Relaxed crystal structures

In2SnSe (I-42d), relaxed in r2SCAN+rVV10:
{"group": "I-42d", "cell": {"a": 6.34, "c": 12.959}, "sites": [["In", "8d", 0.2526, 0.25, 0.125], ["Sn", "4a", 0, 0, 0], ["Se", "4b", 0, 0, 0.5]]}

Ge2TeSe (R3m), relaxed in r2SCAN+rVV10:
{"group": "R3m", "cell": {"a": 4.048, "c": 21.161}, "sites": [["Te", "3a", 0, 0, 0], ["Ge", "3a", 0, 0, 0.7383], ["Se", "3a", 0, 0, 0.5029], ["Ge", "3a", 0, 0, 0.2295]]}

Sn2TeSe (R3m), relaxed in r2SCAN+rVV10:
{"group": "R3m", "cell": {"a": 4.352, "c": 21.544}, "sites": [["Te", "3a", 0, 0, 0], ["Sn", "3a", 0, 0, 0.7479], ["Se", "3a", 0, 0, 0.5015], ["Sn", "3a", 0, 0, 0.2372]]}

Sn2SeS (R3m), relaxed in r2SCAN+rVV10:
{"group": "R3m", "cell": {"a": 4.147, "c": 20.842}, "sites": [["S", "3a", 0, 0, 0], ["Sn", "3a", 0, 0, 0.735], ["Se", "3a", 0, 0, 0.4987], ["Sn", "3a", 0, 0, 0.2414]]}

Ge2SeS (R3m), relaxed in r2SCAN+rVV10:
{"group": "R3m", "cell": {"a": 3.685, "c": 22.916}, "sites": [["S", "3a", 0, 0, 0], ["Ge", "3a", 0, 0, 0.7188], ["Ge", "3a", 0, 0, 0.4712], ["Se", "3a", 0, 0, 0.1974]]}

Sn2SeS (R3m), relaxed in r2SCAN+rVV10:
{"group": "R3m", "cell": {"a": 3.983, "c": 23.919}, "sites": [["S", "3a", 0, 0, 0], ["Sn", "3a", 0, 0, 0.7194], ["Sn", "3a", 0, 0, 0.4835], ["Se", "3a", 0, 0, 0.2106]]}

Ge2TeSe (R3m), relaxed in r2SCAN+rVV10:
{"group": "R3m", "cell": {"a": 3.895, "c": 23.787}, "sites": [["Te", "3a", 0, 0, 0], ["Ge", "3a", 0, 0, 0.7306], ["Ge", "3a", 0, 0, 0.4768], ["Se", "3a", 0, 0, 0.1971]]}

Ge2TeSe (P63mc), relaxed in r2SCAN+rVV10:
{"group": "P6_3mc", "cell": {"a": 3.888, "c": 15.885}, "sites": [["Te", "2b", "1/3", "2/3", 0], ["Ge", "2b", "1/3", "2/3", 0.596], ["Ge", "2a", 0, 0, 0.2155], ["Se", "2b", "1/3", "2/3", 0.2962]]}

Ge2TeSe (Pmc21), relaxed in r2SCAN+rVV10:
{"group": "Pmc2_1", "cell": {"a": 3.969, "b": 4.624, "c": 11.357}, "sites": [["Ge", "2a", 0, 0.1173, 0], ["Ge", "2b", 0.5, 0.3278, 0.2533], ["Te", "2a", 0, 0.265, 0.7632], ["Se", "2b", 0.5, 0.24, 0.4732]]}

Ge2TeSe (C2/m), relaxed in r2SCAN+rVV10:
{"group": "C2/m", "cell": {"a": 16.201, "b": 3.887, "c": 6.689, "beta": 96.48}, "sites": [["Ge", "4i", 0.1913, 0, 0.4081], ["Ge", "4i", 0.3084, 0, 0.1055], ["Te", "4i", 0.4033, 0, 0.79], ["Se", "4i", 0.1107, 0, 0.712]]}
